Relaxed structures from a DFT study of interstitial O at the Σ5 (210)[001] symmetric tilt grain boundary in CsCl-type NiAl

They can include metastable forms and reference structures, such as a clean host or a free molecule. Learned potentials proposed many of the starting structures, and made any amorphous part.

A periodic cell (Al88Ni88O), relaxed in r2SCAN with the first 24 atoms held:
177
Lattice="5.7275 6.4036 0 -5.7275 6.4036 0 0 0 28.8485" pbc="T T T"
Al -2.148 4.396 0.746
Al 0.716 4.396 0.746
Al 3.58 4.396 0.746
Al 0.716 10.8 0.746
Ni -3.58 6.177 1.605
Ni -0.716 6.177 1.605
Ni 2.148 6.177 1.605
Ni 5.012 6.177 1.605
Al 0.716 1.721 1.888
Al -2.148 8.125 1.888
Al 0.716 8.125 1.888
Al 3.58 8.125 1.888
Ni -2.148 4.043 27.233
Ni 0.716 4.044 27.233
Ni 3.58 4.043 27.233
Ni 0.716 10.447 27.233
Al -0.716 2.226 28.099
Al -3.58 8.63 28.099
Al -0.716 8.63 28.099
Al 2.148 8.63 28.099
Ni -5.012 6.721 28.502
Ni -2.148 6.721 28.502
Ni 0.716 6.721 28.502
Ni 3.58 6.721 28.502
Ni -0.715 3.613 2.632
Ni 2.148 3.612 2.632
Ni -0.716 10.015 2.635
Ni 2.148 10.015 2.635
Al -2.15 5.535 3.384
Al 0.716 5.536 3.384
Al 3.582 5.534 3.384
Al 0.716 11.937 3.384
Ni -0.714 1.112 3.918
Ni -3.582 7.515 3.918
Ni -0.719 7.511 3.92
Ni 2.151 7.511 3.92
Al -2.147 2.985 4.57
Al 0.716 2.989 4.568
Al -2.149 9.388 4.571
Al 0.716 9.384 4.572
Ni -3.583 4.876 5.257
Ni -0.72 4.886 5.257
Ni 2.151 4.886 5.257
Ni -0.713 11.279 5.257
Al -5.013 6.817 5.864
Al -2.156 6.819 5.863
Al 0.715 6.822 5.861
Al 3.586 6.819 5.863
Ni -0.712 2.323 6.471
Ni -3.585 8.726 6.471
Ni -0.721 8.719 6.476
Ni 2.152 8.719 6.477
Al 0.714 4.26 7.147
Al -2.152 4.25 7.159
Al 3.581 4.25 7.159
Al 0.715 10.646 7.164
Ni -3.589 6.177 7.802
Ni -0.725 6.193 7.796
Ni 2.153 6.193 7.796
Ni 5.018 6.178 7.802
Al 0.714 1.696 8.42
Al -2.168 8.104 8.413
Al 0.714 8.104 8.416
Al 3.596 8.104 8.413
Ni -0.699 3.648 9.051
Ni 2.126 3.648 9.051
Ni -0.723 10.025 9.078
Ni 2.15 10.025 9.078
Al -2.153 5.532 9.721
Al 3.58 5.532 9.721
Al 0.714 5.555 9.718
Al 0.714 11.919 9.737
Ni -0.745 7.454 10.326
Ni 2.172 7.455 10.326
Ni -0.699 1.028 10.368
Ni -3.602 7.431 10.367
Al -2.101 2.985 10.919
Al 0.713 2.976 10.949
Al -2.199 9.388 10.919
Al 0.712 9.365 10.963
Ni -3.565 4.838 11.684
Ni -0.692 4.88 11.663
Ni 2.119 4.879 11.663
Ni -0.737 11.242 11.683
Al -5.014 6.777 12.323
Al -2.158 6.784 12.283
Al 3.584 6.785 12.284
Al 0.713 6.862 12.272
Ni -0.827 8.732 12.711
Ni 2.252 8.731 12.71
Ni -0.702 2.313 12.796
Ni -3.599 8.716 12.796
Al 0.711 10.576 13.619
Al 0.714 4.143 13.663
Al -2.111 4.157 13.655
Al 3.538 4.157 13.657
Ni -3.548 6.05 14.104
Ni -0.684 6.082 14.06
Ni 2.111 6.082 14.06
Ni 4.975 6.051 14.104
Al -0.783 8.357 15.092
Al 2.208 8.356 15.093
O 0.714 9.457 15.117
Al -0.714 1.976 15.168
Al -3.591 8.378 15.168
Ni 0.712 6.548 16.046
Ni -5.016 6.593 16.035
Ni -2.094 6.63 16.047
Ni 3.518 6.629 16.047
Al -0.719 4.641 16.318
Al 2.143 4.641 16.318
Al -3.525 4.733 16.395
Al -0.78 11.136 16.395
Ni -2.166 2.779 17.043
Ni -2.139 9.182 17.042
Ni 0.711 2.746 17.062
Ni 0.712 9.224 17.213
Al -0.736 0.849 17.817
Al -3.567 7.252 17.817
Al -0.7 7.271 17.831
Al 2.125 7.271 17.832
Ni -2.104 5.295 18.38
Ni 0.712 5.26 18.364
Ni 3.53 5.295 18.381
Ni 0.713 11.695 18.362
Al -0.717 3.385 19.009
Al 2.142 3.385 19.009
Al -0.741 9.824 19.033
Al 2.166 9.824 19.033
Ni 0.713 1.482 19.683
Ni -2.144 7.902 19.705
Ni 0.713 7.935 19.715
Ni 3.57 7.901 19.707
Al -3.575 5.963 20.311
Al -0.703 5.974 20.317
Al 2.13 5.973 20.317
Al 5.002 5.963 20.311
Ni -2.13 4.063 20.926
Ni 0.714 4.054 20.92
Ni 3.558 4.063 20.925
Ni 0.714 10.467 20.931
Al -0.713 2.12 21.603
Al -3.586 8.524 21.603
Al -0.722 8.537 21.612
Al 2.15 8.537 21.612
Ni -5.013 6.584 22.242
Ni -2.146 6.593 22.247
Ni 3.574 6.593 22.248
Ni 0.714 6.6 22.259
Al -3.577 4.672 22.868
Al -0.713 4.673 22.868
Al 2.142 4.673 22.868
Al -0.721 11.076 22.867
Ni -2.142 2.737 23.523
Ni 0.715 2.735 23.519
Ni -2.155 9.14 23.522
Ni 0.715 9.142 23.523
Al -0.715 0.832 24.168
Al -3.582 7.235 24.168
Al -0.719 7.24 24.173
Al 2.15 7.241 24.173
Ni -2.148 5.325 24.801
Ni 0.716 5.327 24.802
Ni 3.578 5.325 24.801
Ni 0.715 11.724 24.804
Al -0.714 3.394 25.399
Al 2.146 3.394 25.399
Al -0.718 9.797 25.398
Al 2.149 9.797 25.399
Ni 0.716 1.506 26.11
Ni -2.151 7.91 26.11
Ni 0.716 7.91 26.109
Ni 3.583 7.91 26.11
Al -3.58 5.966 26.731
Al -0.716 5.967 26.732
Al 2.148 5.968 26.732
Al 5.012 5.966 26.731

A periodic cell (Al88Ni88O), relaxed in r2SCAN with the first 24 atoms held:
177
Lattice="5.7275 6.4036 0 -5.7275 6.4036 0 0 0 28.8485" pbc="T T T"
Al -2.148 4.396 0.746
Al 0.716 4.396 0.746
Al 3.58 4.396 0.746
Al 0.716 10.8 0.746
Ni -3.58 6.177 1.605
Ni -0.716 6.177 1.605
Ni 2.148 6.177 1.605
Ni 5.012 6.177 1.605
Al 0.716 1.721 1.888
Al -2.148 8.125 1.888
Al 0.716 8.125 1.888
Al 3.58 8.125 1.888
Ni -2.148 4.043 27.233
Ni 0.716 4.044 27.233
Ni 3.58 4.043 27.233
Ni 0.716 10.447 27.233
Al -0.716 2.226 28.099
Al -3.58 8.63 28.099
Al -0.716 8.63 28.099
Al 2.148 8.63 28.099
Ni -5.012 6.721 28.502
Ni -2.148 6.721 28.502
Ni 0.716 6.721 28.502
Ni 3.58 6.721 28.502
Ni -0.716 3.612 2.633
Ni 2.149 3.612 2.633
Ni -0.715 10.017 2.634
Ni 2.148 10.017 2.634
Al -2.146 5.535 3.383
Al 0.716 5.533 3.383
Al 3.579 5.535 3.383
Al 0.716 11.939 3.383
Ni -0.719 1.11 3.918
Ni -3.577 7.513 3.918
Ni -0.713 7.515 3.917
Ni 2.144 7.514 3.917
Al -2.15 2.984 4.568
Al 0.716 2.982 4.568
Al -2.146 9.388 4.569
Al 0.716 9.39 4.569
Ni -3.577 4.883 5.255
Ni -0.715 4.875 5.254
Ni 2.146 4.876 5.255
Ni -0.719 11.286 5.256
Al -5.013 6.822 5.855
Al -2.143 6.819 5.858
Al 0.715 6.816 5.862
Al 3.574 6.819 5.858
Ni -0.721 2.317 6.47
Ni -3.576 8.721 6.47
Ni -0.713 8.722 6.473
Ni 2.143 8.722 6.473
Al -2.15 4.247 7.156
Al 0.715 4.246 7.159
Al 3.58 4.247 7.157
Al 0.715 10.654 7.15
Ni -3.58 6.187 7.782
Ni -0.718 6.175 7.795
Ni 2.146 6.176 7.795
Ni 5.009 6.187 7.782
Al 0.714 1.707 8.404
Al -2.141 8.103 8.412
Al 0.714 8.095 8.417
Al 3.569 8.103 8.412
Ni -0.724 3.631 9.069
Ni 2.151 3.631 9.07
Ni -0.705 10.037 9.062
Ni 2.132 10.038 9.062
Al -2.157 5.536 9.714
Al 0.713 5.529 9.731
Al 3.584 5.536 9.714
Al 0.714 11.946 9.706
Ni -0.714 1.064 10.319
Ni -3.588 7.468 10.319
Ni -0.711 7.438 10.355
Ni 2.138 7.438 10.355
Al -2.17 2.978 10.937
Al -2.131 9.381 10.937
Al 0.712 2.992 10.953
Al 0.713 9.365 10.963
Ni -3.605 4.858 11.65
Ni -0.696 11.262 11.649
Ni -0.741 4.864 11.682
Ni 2.166 4.863 11.683
Al -5.015 6.809 12.238
Al -2.177 6.804 12.244
Al 3.603 6.804 12.245
Al 0.713 6.831 12.314
Ni -0.811 2.329 12.755
Ni -3.492 8.731 12.754
Ni -0.733 8.723 12.813
Ni 2.159 8.723 12.813
Al 0.712 4.446 13.608
Al -2.207 4.193 13.655
Al 3.633 4.194 13.653
Al 0.713 10.553 13.659
Ni -3.626 6.101 14.06
Ni -0.84 6.136 14.082
Ni 2.264 6.136 14.08
Ni 5.053 6.101 14.06
O 0.716 2.809 14.329
Al -0.706 1.963 15.205
Al -3.594 8.366 15.207
Al -0.744 8.4 15.182
Al 2.168 8.4 15.182
Ni 0.713 6.585 15.983
Ni -5.015 6.577 16.076
Ni -2.213 6.615 16.061
Ni 3.636 6.617 16.06
Al -3.589 4.644 16.326
Al -0.714 11.049 16.326
Al -0.752 4.705 16.37
Al 2.176 4.705 16.371
Ni -2.104 2.781 17.058
Ni 0.711 9.148 17.061
Ni -2.2 9.185 17.058
Ni 0.712 2.793 17.214
Al -0.725 7.245 17.803
Al 2.15 7.245 17.803
Al -0.701 0.853 17.86
Al -3.602 7.256 17.86
Ni -2.174 5.28 18.375
Ni 0.713 5.279 18.366
Ni 3.6 5.281 18.375
Ni 0.713 11.656 18.368
Al -0.72 9.786 19.008
Al 2.145 9.787 19.007
Al -0.738 3.409 19.052
Al 2.164 3.409 19.052
Ni 0.714 1.517 19.742
Ni -2.144 7.895 19.707
Ni 0.713 7.889 19.681
Ni 3.57 7.896 19.706
Al -3.589 5.962 20.319
Al -0.722 5.959 20.311
Al 2.15 5.959 20.311
Al 5.016 5.963 20.319
Ni -2.168 4.057 20.934
Ni 0.714 4.058 20.939
Ni 3.597 4.058 20.933
Ni 0.714 10.454 20.921
Al -0.729 2.128 21.619
Al -3.571 8.531 21.62
Al -0.71 8.521 21.605
Al 2.139 8.521 21.605
Ni -5.013 6.601 22.248
Ni 0.714 6.579 22.242
Ni -2.148 6.587 22.252
Ni 3.577 6.587 22.252
Al -3.587 4.671 22.87
Al -0.722 4.668 22.872
Al 2.151 4.668 22.872
Al -0.712 11.075 22.87
Ni -2.158 2.734 23.526
Ni 0.715 2.736 23.527
Ni -2.139 9.138 23.526
Ni 0.715 9.135 23.525
Al -0.719 0.834 24.173
Al -3.578 7.238 24.173
Al -0.714 7.232 24.171
Al 2.144 7.232 24.171
Ni -2.151 5.322 24.804
Ni 0.716 5.317 24.803
Ni 3.582 5.322 24.804
Ni 0.716 11.73 24.801
Al -0.718 3.392 25.4
Al 2.15 3.391 25.4
Al -0.714 9.796 25.401
Al 2.145 9.796 25.401
Ni 0.716 1.505 26.11
Ni -2.146 7.908 26.11
Ni 0.716 7.908 26.111
Ni 3.577 7.909 26.11
Al -3.58 5.967 26.733
Al -0.716 5.966 26.732
Al 2.148 5.966 26.732
Al 5.012 5.967 26.733

A periodic cell (Al88Ni88O), relaxed in r2SCAN with the first 24 atoms held:
177
Lattice="5.7275 6.4036 0 -5.7275 6.4036 0 0 0 28.8485" pbc="T T T"
Al -2.148 4.396 0.746
Al 0.716 4.396 0.746
Al 3.58 4.396 0.746
Al 0.716 10.8 0.746
Ni -3.58 6.177 1.605
Ni -0.716 6.177 1.605
Ni 2.148 6.177 1.605
Ni 5.012 6.177 1.605
Al 0.716 1.721 1.888
Al -2.148 8.125 1.888
Al 0.716 8.125 1.888
Al 3.58 8.125 1.888
Ni -2.148 4.043 27.233
Ni 0.716 4.044 27.233
Ni 3.58 4.043 27.233
Ni 0.716 10.447 27.233
Al -0.716 2.226 28.099
Al -3.58 8.63 28.099
Al -0.716 8.63 28.099
Al 2.148 8.63 28.099
Ni -5.012 6.721 28.502
Ni -2.148 6.721 28.502
Ni 0.716 6.721 28.502
Ni 3.58 6.721 28.502
Ni -0.721 3.613 2.635
Ni 2.143 3.614 2.635
Ni -0.722 10.017 2.632
Ni 2.141 10.018 2.633
Al -2.154 5.537 3.384
Al 0.709 5.536 3.384
Al 3.572 5.539 3.384
Al 0.707 11.942 3.384
Ni -0.728 1.113 3.919
Ni -3.588 7.515 3.92
Ni -0.727 7.517 3.918
Ni 2.133 7.519 3.918
Al -2.163 2.99 4.57
Al 0.703 2.987 4.571
Al -2.16 9.392 4.571
Al 0.7 9.395 4.57
Ni -3.597 4.888 5.255
Ni -0.73 4.882 5.257
Ni 2.132 4.883 5.256
Ni -0.736 11.294 5.259
Al -5.033 6.829 5.861
Al -2.164 6.824 5.864
Al 0.697 6.825 5.863
Al 3.555 6.829 5.861
Ni -0.74 2.33 6.474
Ni -3.596 8.726 6.474
Ni -0.737 8.729 6.476
Ni 2.12 8.735 6.473
Al -2.174 4.262 7.159
Al 0.695 4.256 7.161
Al 3.555 4.257 7.161
Al 0.684 10.667 7.156
Ni -3.609 6.199 7.794
Ni -0.736 6.191 7.8
Ni 2.12 6.191 7.799
Ni 4.974 6.204 7.796
Al 0.684 1.715 8.412
Al -2.171 8.109 8.422
Al 0.687 8.112 8.421
Al 3.537 8.122 8.41
Ni -0.748 3.648 9.071
Ni 2.123 3.636 9.075
Ni -0.75 10.044 9.075
Ni 2.095 10.063 9.059
Al 0.688 5.542 9.73
Al 3.542 5.543 9.723
Al -2.182 5.553 9.718
Al 0.666 11.961 9.713
Ni -0.775 1.065 10.322
Ni -3.626 7.468 10.342
Ni -0.735 7.455 10.367
Ni 2.112 7.457 10.36
Al -2.217 3.009 10.918
Al 0.675 2.989 10.951
Al -2.183 9.384 10.958
Al 0.679 9.388 10.957
Ni -3.657 4.902 11.638
Ni -0.748 4.876 11.682
Ni 2.121 4.869 11.679
Ni -0.759 11.272 11.671
Al -5.075 6.845 12.277
Al -2.208 6.83 12.256
Al 0.696 6.811 12.31
Al 3.546 6.801 12.284
Ni -0.826 2.339 12.707
Ni 2.097 2.345 12.794
Ni -0.749 8.739 12.799
Ni 2.124 8.735 12.8
Al -2.237 4.212 13.566
Al 0.684 10.555 13.643
Al 3.54 4.14 13.679
Al 0.674 4.196 13.658
Ni -0.801 6.149 14.037
Ni 4.998 6.042 14.076
Ni -3.634 6.09 14.054
Ni 2.159 6.074 14.102
Al -0.751 1.892 15.078
Al -3.412 8.332 15.131
Al -0.636 8.399 15.169
Al 2.178 8.421 15.182
O 0.114 3.475 15.3
Ni -4.958 6.638 16.035
Ni -2.089 6.569 16.035
Ni 0.744 6.613 16.033
Ni 3.614 6.663 16.068
Al -3.553 4.655 16.306
Al -0.67 11.101 16.316
Al -0.699 4.688 16.407
Al 2.264 4.726 16.375
Ni -2.088 9.183 17.04
Ni -2.231 2.747 17.14
Ni 0.935 2.729 17.133
Ni 0.702 9.176 17.082
Al -0.665 0.888 17.817
Al -3.513 7.227 17.836
Al -0.689 7.241 17.832
Al 2.15 7.242 17.844
Ni -2.128 5.24 18.36
Ni 0.762 5.254 18.35
Ni 3.645 5.309 18.383
Ni 0.742 11.68 18.357
Al -0.674 3.381 18.992
Al 2.218 3.397 19.033
Al -0.693 9.8 19.025
Al 2.145 9.796 19.041
Ni 0.764 1.498 19.708
Ni -2.106 7.887 19.723
Ni 0.724 7.89 19.713
Ni 3.603 7.902 19.7
Al -0.689 5.94 20.308
Al -3.553 5.952 20.315
Al 2.174 5.956 20.316
Al 5.05 5.972 20.314
Ni -2.12 4.041 20.916
Ni 0.745 4.042 20.919
Ni 3.618 4.065 20.935
Ni 0.731 10.458 20.939
Al -0.689 2.118 21.603
Al -3.55 8.524 21.613
Al -0.694 8.523 21.621
Al 2.167 8.521 21.61
Ni -2.125 6.582 22.248
Ni 0.735 6.581 22.245
Ni 3.6 6.59 22.243
Ni -4.986 6.584 22.256
Al -3.556 4.664 22.867
Al -0.696 4.662 22.864
Al 2.165 4.667 22.868
Al -0.698 11.074 22.875
Ni -2.131 2.728 23.521
Ni 0.732 2.729 23.521
Ni -2.132 9.139 23.532
Ni 0.734 9.137 23.528
Al -0.702 0.829 24.171
Al -3.562 7.233 24.173
Al -0.7 7.232 24.171
Al 2.161 7.231 24.169
Ni -2.134 5.32 24.798
Ni 0.726 5.319 24.803
Ni 3.589 5.32 24.803
Ni 0.73 11.725 24.801
Al -0.707 3.39 25.398
Al 2.154 3.391 25.401
Al -0.706 9.796 25.402
Al 2.159 9.794 25.4
Ni 0.723 1.503 26.108
Ni -2.139 7.909 26.111
Ni 0.724 7.908 26.109
Ni 3.587 7.906 26.109
Al -3.574 5.965 26.731
Al -0.712 5.966 26.732
Al 2.152 5.966 26.732
Al 5.016 5.965 26.732

A periodic cell (Al88Ni88O), relaxed in r2SCAN with the first 24 atoms held:
177
Lattice="5.7275 6.4036 0 -5.7275 6.4036 0 0 0 28.8485" pbc="T T T"
Al -2.148 4.396 0.746
Al 0.716 4.396 0.746
Al 3.58 4.396 0.746
Al 0.716 10.8 0.746
Ni -3.58 6.177 1.605
Ni -0.716 6.177 1.605
Ni 2.148 6.177 1.605
Ni 5.012 6.177 1.605
Al 0.716 1.721 1.888
Al -2.148 8.125 1.888
Al 0.716 8.125 1.888
Al 3.58 8.125 1.888
Ni -2.148 4.043 27.233
Ni 0.716 4.044 27.233
Ni 3.58 4.043 27.233
Ni 0.716 10.447 27.233
Al -0.716 2.226 28.099
Al -3.58 8.63 28.099
Al -0.716 8.63 28.099
Al 2.148 8.63 28.099
Ni -5.012 6.721 28.502
Ni -2.148 6.721 28.502
Ni 0.716 6.721 28.502
Ni 3.58 6.721 28.502
Ni -0.716 3.617 2.633
Ni 2.15 3.617 2.633
Ni -0.714 10.022 2.634
Ni 2.147 10.022 2.634
Al -2.147 5.546 3.385
Al 0.716 5.545 3.386
Al 3.58 5.546 3.385
Al 0.716 11.951 3.384
Ni -0.719 1.125 3.918
Ni -3.577 7.529 3.918
Ni -0.713 7.527 3.918
Ni 2.145 7.527 3.918
Al -2.152 3.003 4.57
Al 0.716 3.004 4.568
Al -2.143 9.407 4.571
Al 0.716 9.406 4.574
Ni -3.581 4.905 5.257
Ni -0.719 4.901 5.258
Ni 2.15 4.901 5.258
Ni -0.715 11.309 5.257
Al -2.146 6.847 5.863
Al 0.715 6.843 5.868
Al 3.577 6.847 5.863
Al -5.012 6.851 5.856
Ni -0.721 2.355 6.468
Ni -3.576 8.758 6.468
Ni -0.714 8.752 6.48
Ni 2.145 8.752 6.48
Al -2.156 4.286 7.163
Al 0.715 4.291 7.16
Al 3.586 4.286 7.163
Al 0.715 10.687 7.165
Ni -3.588 6.23 7.787
Ni -0.722 6.222 7.805
Ni 2.152 6.222 7.805
Ni 5.017 6.23 7.787
Al 0.714 1.762 8.396
Al 0.715 8.14 8.426
Al -2.15 8.151 8.419
Al 3.579 8.151 8.419
Ni -0.722 3.697 9.074
Ni 2.15 3.697 9.074
Ni -0.712 10.076 9.088
Ni 2.14 10.076 9.088
Al -2.17 5.593 9.716
Al 0.714 5.596 9.735
Al 3.599 5.593 9.715
Al 0.714 11.988 9.72
Ni -0.681 1.133 10.324
Ni -3.618 7.537 10.324
Ni -0.727 7.498 10.363
Ni 2.155 7.499 10.362
Al -2.135 3.036 10.959
Al 0.714 3.069 10.953
Al -2.164 9.439 10.958
Al 0.713 9.405 10.973
Ni -3.605 4.892 11.666
Ni -0.756 4.96 11.677
Ni 2.185 4.959 11.677
Ni -0.697 11.297 11.665
Al -2.246 6.89 12.211
Al 3.673 6.893 12.211
Al -5.014 6.868 12.281
Al 0.714 6.867 12.328
Ni -0.677 2.422 12.826
Ni 2.106 2.421 12.826
Ni -0.757 8.763 12.796
Ni 2.183 8.764 12.796
Al 0.714 4.312 13.562
Al -2.168 4.184 13.657
Al 3.595 4.183 13.659
Al 0.713 10.54 13.664
Ni -0.939 6.267 13.971
Ni 2.367 6.267 13.97
Ni -3.614 6.062 14.063
Ni 5.041 6.062 14.062
Al -0.737 1.91 15.166
Al -3.568 8.313 15.166
Al -0.747 8.423 15.178
Al 2.17 8.423 15.178
O 0.712 4.644 15.364
Ni 0.712 6.637 15.888
Ni -2.15 6.538 16.046
Ni 3.575 6.538 16.046
Ni -5.016 6.573 16.057
Al -3.59 4.62 16.334
Al -0.714 11.023 16.333
Al -0.77 4.603 16.459
Al 2.194 4.602 16.459
Ni -2.124 2.708 17.078
Ni -2.182 9.111 17.078
Ni 0.712 9.107 17.066
Ni 0.711 2.593 17.183
Al -0.704 7.186 17.804
Al 2.129 7.187 17.804
Al -3.571 7.169 17.853
Al 4.995 7.171 17.853
Ni -2.142 5.23 18.396
Ni 0.713 5.235 18.442
Ni 3.568 5.23 18.396
Ni 0.711 11.619 18.373
Al -0.712 3.335 19.047
Al 2.137 3.335 19.047
Al -0.722 9.742 19.013
Al 2.147 9.743 19.013
Ni 0.713 1.431 19.736
Ni -2.14 7.844 19.707
Ni 0.712 7.845 19.687
Ni 3.565 7.845 19.707
Al -3.581 5.907 20.328
Al -0.72 5.915 20.338
Al 2.146 5.916 20.339
Al 5.007 5.907 20.328
Ni -2.153 4.005 20.93
Ni 3.58 4.005 20.93
Ni 0.713 10.403 20.923
Ni 0.714 3.999 20.971
Al -0.728 2.079 21.619
Al -3.572 8.482 21.619
Al -0.713 8.484 21.611
Al 2.14 8.484 21.611
Ni -5.014 6.559 22.246
Ni -2.147 6.554 22.263
Ni 0.714 6.552 22.264
Ni 3.576 6.555 22.263
Al -3.585 4.637 22.869
Al -0.725 4.638 22.88
Al 2.154 4.638 22.881
Al -0.714 11.04 22.869
Ni -2.157 2.706 23.529
Ni 0.715 2.713 23.522
Ni -2.141 9.11 23.529
Ni 0.715 9.108 23.53
Al -0.716 0.811 24.174
Al -3.581 7.215 24.174
Al -0.717 7.212 24.179
Al 2.147 7.212 24.179
Ni -2.153 5.303 24.805
Ni 0.715 5.303 24.807
Ni 3.584 5.303 24.806
Ni 0.715 11.71 24.8
Al -0.718 3.378 25.402
Al 2.149 3.378 25.402
Al -0.715 9.782 25.404
Al 2.146 9.782 25.403
Ni 0.716 1.498 26.107
Ni -2.149 7.899 26.112
Ni 0.716 7.899 26.113
Ni 3.58 7.9 26.112
Al -3.581 5.961 26.733
Al -0.717 5.96 26.734
Al 2.149 5.96 26.734
Al 5.013 5.961 26.733

A periodic cell (Al88Ni88O), relaxed in r2SCAN with the first 24 atoms held:
177
Lattice="5.7275 6.4036 0 -5.7275 6.4036 0 0 0 28.8485" pbc="T T T"
Al -2.148 4.396 0.746
Al 0.716 4.396 0.746
Al 3.58 4.396 0.746
Al 0.716 10.8 0.746
Ni -3.58 6.177 1.605
Ni -0.716 6.177 1.605
Ni 2.148 6.177 1.605
Ni 5.012 6.177 1.605
Al 0.716 1.721 1.888
Al -2.148 8.125 1.888
Al 0.716 8.125 1.888
Al 3.58 8.125 1.888
Ni -2.148 4.043 27.233
Ni 0.716 4.044 27.233
Ni 3.58 4.043 27.233
Ni 0.716 10.447 27.233
Al -0.716 2.226 28.099
Al -3.58 8.63 28.099
Al -0.716 8.63 28.099
Al 2.148 8.63 28.099
Ni -5.012 6.721 28.502
Ni -2.148 6.721 28.502
Ni 0.716 6.721 28.502
Ni 3.58 6.721 28.502
Ni -0.717 3.615 2.633
Ni 2.148 3.615 2.633
Ni -0.714 10.018 2.632
Ni 2.148 10.018 2.631
Al -2.149 5.539 3.384
Al 0.715 5.538 3.382
Al 3.582 5.538 3.382
Al 0.718 11.943 3.384
Ni -0.717 1.116 3.916
Ni -3.58 7.521 3.918
Ni -0.716 7.519 3.916
Ni 2.148 7.516 3.916
Al -2.15 2.991 4.568
Al 0.715 2.992 4.567
Al -2.147 9.395 4.567
Al 0.718 9.395 4.568
Ni -3.58 4.89 5.263
Ni -0.72 4.886 5.255
Ni 2.148 4.888 5.251
Ni -0.712 11.29 5.255
Al -5.012 6.83 5.858
Al -2.149 6.83 5.858
Al 0.713 6.827 5.856
Al 3.581 6.828 5.856
Ni -0.718 2.33 6.467
Ni -3.58 8.74 6.47
Ni -0.715 8.733 6.467
Ni 2.147 8.729 6.472
Al -2.15 4.255 7.162
Al 0.712 4.262 7.154
Al 3.581 4.263 7.154
Al 0.716 10.659 7.162
Ni -3.581 6.192 7.788
Ni -0.72 6.196 7.787
Ni 2.146 6.2 7.779
Ni 5.013 6.196 7.788
Al 0.716 1.716 8.404
Al -2.151 8.12 8.404
Al 0.711 8.117 8.411
Al 3.582 8.118 8.411
Ni -0.715 3.645 9.076
Ni 2.145 3.651 9.06
Ni -0.721 10.049 9.075
Ni 2.146 10.034 9.086
Al -2.151 5.544 9.71
Al 0.713 5.56 9.705
Al 3.578 5.561 9.705
Al 0.715 11.948 9.71
Ni -0.701 1.074 10.335
Ni -3.582 7.445 10.305
Ni -0.735 7.477 10.334
Ni 2.146 7.484 10.338
Al -2.138 2.992 10.967
Al 0.725 2.999 10.953
Al -2.161 9.404 10.951
Al 0.701 9.396 10.967
Ni -0.719 4.891 11.645
Ni 2.146 4.917 11.648
Ni -0.718 11.296 11.646
Ni -3.582 4.874 11.665
Al 0.689 6.853 12.242
Al 3.601 6.853 12.243
Al -5.025 6.803 12.272
Al -2.139 6.802 12.27
Ni -3.579 8.627 12.703
Ni -0.686 2.36 12.825
Ni -0.751 8.763 12.825
Ni 2.145 8.778 12.809
Al 0.7 4.25 13.581
Al 3.59 4.249 13.582
Al -2.141 4.187 13.667
Al 0.705 10.591 13.666
Ni 2.144 6.317 13.999
Ni -3.58 6.104 14.075
Ni -0.701 6.105 14.075
Ni 4.992 6.104 14.075
O 2.144 3.691 14.687
Al -0.758 1.997 15.199
Al -0.683 8.402 15.197
Al 2.143 8.451 15.207
Al -3.583 8.317 15.259
Ni -5.052 6.62 16.047
Ni -2.113 6.621 16.048
Ni 0.752 6.584 16.029
Ni 3.533 6.584 16.028
Al -3.583 4.687 16.325
Al -0.722 4.654 16.336
Al -0.718 11.059 16.337
Al 2.143 4.613 16.376
Ni -2.169 2.767 17.104
Ni 0.727 9.171 17.103
Ni 0.646 2.714 17.171
Ni -2.086 9.118 17.171
Al -3.583 7.231 17.837
Al -0.683 7.216 17.84
Al 2.144 7.232 17.838
Al 4.971 7.215 17.839
Ni 0.719 5.229 18.36
Ni 3.57 5.229 18.36
Ni -2.145 5.263 18.362
Ni 0.707 11.667 18.361
Al 2.144 3.357 19.035
Al 2.144 9.798 19.038
Al -0.74 3.381 19.054
Al -0.699 9.785 19.054
Ni 0.694 1.472 19.708
Ni -2.131 7.876 19.709
Ni 0.729 7.886 19.719
Ni 3.56 7.886 19.718
Al -3.582 5.948 20.312
Al -0.711 5.94 20.317
Al 2.145 5.934 20.314
Al 5.001 5.94 20.316
Ni -2.155 4.048 20.948
Ni 0.716 4.033 20.939
Ni 3.576 4.033 20.939
Ni 0.718 10.452 20.948
Al -0.724 2.109 21.618
Al -3.581 8.508 21.609
Al -0.712 8.513 21.619
Al 2.146 8.516 21.624
Ni -5.017 6.58 22.242
Ni -2.146 6.579 22.242
Ni 0.718 6.575 22.249
Ni 3.574 6.575 22.249
Al -3.582 4.664 22.878
Al -0.716 4.661 22.875
Al 2.146 4.657 22.875
Al -0.719 11.064 22.875
Ni -2.148 2.726 23.535
Ni 0.716 2.722 23.526
Ni -2.15 9.126 23.527
Ni 0.714 9.13 23.535
Al -0.717 0.822 24.172
Al -3.581 7.226 24.17
Al -0.716 7.226 24.172
Al 2.147 7.227 24.174
Ni -2.148 5.317 24.806
Ni 0.716 5.316 24.805
Ni 3.579 5.316 24.805
Ni 0.715 11.72 24.806
Al -0.714 3.387 25.403
Al 2.148 3.386 25.401
Al -0.719 9.791 25.403
Al 2.148 9.791 25.404
Ni 0.717 1.5 26.109
Ni -2.149 7.904 26.11
Ni 0.715 7.906 26.111
Ni 3.581 7.906 26.11
Al -3.58 5.964 26.734
Al -0.716 5.965 26.733
Al 2.148 5.965 26.734
Al 5.011 5.964 26.733
